Relaxed structures: I-42d ZnGeAs2(101) on R-3m CsICl2(01-12)

2 cells of ZnGeAs2(101) on 2 of CsICl2(01-12), with [010] along [01-1-1]; the film is strained by −0.4% and −3.7% in the plane and +1.8% along its normal. The learned potential PET-MAD placed the film on the substrate, for up to three pairs of terminations. DFT then relaxed up to 6 Å on each side of the interface, with the rest of the substrate held and the rest of the film rigid, and the same atoms of each slab alone.

The interface (40 As, 20 Cl, 10 Cs, 20 Ge, 10 I and 20 Zn atoms), relaxed in r2SCAN+rVV10:
120
Lattice="5.4435 0 0 0 12.4725 0 0 0 61.44" pbc="T T F"
Cl 1.218 3.114 6.731
Cl 1.218 9.35 6.731
I 4.774 3.12 8.397
I 4.774 9.356 8.397
Cs 2.05 0.006 8.564
Cs 2.05 6.242 8.564
Cl 2.854 3.122 10.147
Cl 2.854 9.359 10.147
Cl 4.806 0.005 10.859
Cl 4.806 6.242 10.859
I 2.892 0 12.56
Cs 0.171 3.118 12.56
I 2.892 6.236 12.56
Cs 0.171 9.354 12.56
Cl 0.978 0 14.248
Cl 0.978 6.236 14.248
Cl 2.935 3.118 14.923
Cl 2.935 9.354 14.923
Cs 3.743 0 16.611
I 1.021 3.118 16.611
Cs 3.743 6.236 16.611
I 1.021 9.354 16.611
Cl 4.551 3.118 18.299
Cl 4.551 9.354 18.299
Cl 1.063 0 18.974
Cl 1.063 6.236 18.974
I 4.593 0 20.662
Cs 1.871 3.118 20.662
I 4.593 6.236 20.662
Cs 1.871 9.354 20.662
Cl 2.68 6.339 22.368
Cl 2.654 12.38 22.369
Cl 4.724 3.094 22.894
Cl 4.876 9.405 23.263
Cs 0 5.898 24.415
Cs 5.31 0.334 24.517
I 3.394 9.215 25.283
I 2.097 3.104 26.133
Cl 1.772 9.065 27.363
Cl 4.036 6.259 27.61
Zn 1.79 4.106 28.42
As 0.33 5.953 29.01
Zn 1.409 8.124 29.537
As 5.399 10.016 30.039
As 3.184 3.323 30.217
Ge 4.32 5.347 30.871
As 0.142 1.163 31.11
Ge 1.3 11.588 31.233
As 2.914 7.307 31.307
Ge 1.599 2.914 32.02
Ge 4.316 9.146 32.03
As 0.278 4.815 32.747
As 3.011 11.046 32.767
Zn 4.42 0.505 33.232
Zn 1.648 6.712 33.299
As 2.976 2.326 33.941
As 0.251 8.57 33.949
Zn 4.327 4.212 34.612
Zn 1.589 10.45 34.643
As 2.97 6.107 35.25
As 0.249 12.343 35.25
Ge 1.618 1.754 35.878
Ge 4.34 7.99 35.878
As 0.237 3.628 36.524
As 2.959 9.864 36.524
Ge 1.622 5.501 37.17
Ge 4.343 11.737 37.17
As 2.97 1.145 37.795
As 0.248 7.381 37.795
Zn 4.349 3.014 38.456
Zn 1.627 9.25 38.456
As 2.981 4.898 39.092
As 0.259 11.134 39.092
Zn 1.629 0.545 39.73
Zn 4.351 6.781 39.73
As 0.249 2.416 40.387
As 2.97 8.653 40.387
Ge 1.618 4.3 41.015
Ge 4.34 10.536 41.015
As 0.237 6.174 41.661
As 2.959 12.41 41.661
Ge 4.343 1.811 42.307
Ge 1.622 8.047 42.307
As 2.97 3.691 42.932
As 0.248 9.927 42.932
Zn 4.349 5.56 43.593
Zn 1.627 11.796 43.593
As 0.259 1.208 44.23
As 2.981 7.444 44.23
Zn 1.629 3.091 44.867
Zn 4.351 9.327 44.867
As 0.249 4.963 45.524
As 2.97 11.199 45.524
Ge 4.34 0.61 46.152
Ge 1.618 6.846 46.152
As 2.959 2.484 46.799
As 0.237 8.72 46.799
Ge 4.343 4.357 47.445
Ge 1.622 10.593 47.445
As 0.248 0.001 48.069
As 2.97 6.237 48.069
Zn 1.627 1.87 48.731
Zn 4.349 8.106 48.731
As 0.268 3.761 49.363
As 2.974 9.989 49.371
Zn 4.32 11.896 49.983
Zn 1.72 5.562 50.078
As 0.329 7.498 50.574
As 2.974 1.306 50.653
Ge 4.364 3.198 51.318
Ge 1.597 9.425 51.326
As 0.203 11.3 51.907
Ge 4.046 6.986 52.104
As 2.889 4.945 52.193
Ge 1.625 0.699 52.607
As 0.43 2.755 53.208
As 2.762 8.596 53.315
Zn 3.896 10.741 53.482
Zn 4.27 1.374 54.179
As 2.584 12.373 54.704

The strained slab of I-42d ZnGeAs2(101) alone (40 As, 20 Ge and 20 Zn atoms), relaxed in r2SCAN+rVV10:
80
Lattice="5.4435 0 0 0 12.4725 0 0 0 40.32" pbc="T T F"
As 5.279 6.201 7.113
Zn 1.518 4.716 7.627
Zn 1.149 7.822 8.357
As 0.009 9.969 8.527
As 3.135 3.358 8.63
Ge 4.331 5.414 9.221
As 0.151 1.159 9.633
Ge 1.289 11.579 9.742
As 2.908 7.277 9.916
Ge 1.619 2.918 10.515
Ge 4.293 9.153 10.521
As 0.242 4.814 11.161
As 3.009 11.064 11.268
Zn 4.417 0.52 11.744
Zn 1.593 6.681 11.849
As 2.979 2.342 12.45
As 0.234 8.581 12.448
Zn 4.342 4.234 13.084
Zn 1.583 10.451 13.144
As 2.963 6.111 13.752
As 0.241 12.347 13.752
Ge 1.611 1.758 14.38
Ge 4.332 7.994 14.38
As 0.229 3.632 15.027
As 2.951 9.868 15.027
Ge 1.614 5.505 15.673
Ge 4.336 11.741 15.673
As 2.962 1.149 16.297
As 0.24 7.386 16.297
Zn 4.341 3.018 16.959
Zn 1.619 9.255 16.959
As 2.974 4.902 17.595
As 0.252 11.139 17.595
Zn 1.621 0.549 18.232
Zn 4.343 6.785 18.232
As 0.241 2.421 18.889
As 2.963 8.657 18.889
Ge 1.611 4.304 19.518
Ge 4.332 10.54 19.518
As 0.229 6.178 20.164
As 2.951 12.415 20.164
Ge 4.336 1.815 20.81
Ge 1.614 8.051 20.81
As 2.962 3.695 21.434
As 0.24 9.932 21.434
Zn 4.341 5.564 22.096
Zn 1.619 11.801 22.096
As 0.252 1.212 22.732
As 2.974 7.449 22.732
Zn 1.621 3.095 23.37
Zn 4.343 9.332 23.37
As 0.241 4.967 24.026
As 2.963 11.203 24.026
Ge 4.332 0.614 24.655
Ge 1.611 6.85 24.655
As 2.951 2.488 25.301
As 0.229 8.724 25.301
Ge 4.336 4.361 25.947
Ge 1.614 10.597 25.947
As 0.24 0.005 26.572
As 2.962 6.241 26.572
Zn 1.619 1.874 27.233
Zn 4.341 8.11 27.233
As 0.26 3.766 27.866
As 2.966 9.994 27.873
Zn 4.313 11.9 28.485
Zn 1.713 5.567 28.58
As 0.322 7.502 29.076
As 2.967 1.311 29.155
Ge 4.356 3.203 29.82
Ge 1.589 9.429 29.829
As 0.195 11.304 30.409
Ge 4.038 6.99 30.607
As 2.881 4.949 30.695
Ge 1.617 0.703 31.109
As 0.423 2.76 31.71
As 2.754 8.6 31.817
Zn 3.888 10.745 31.985
Zn 4.263 1.378 32.681
As 2.576 12.378 33.206
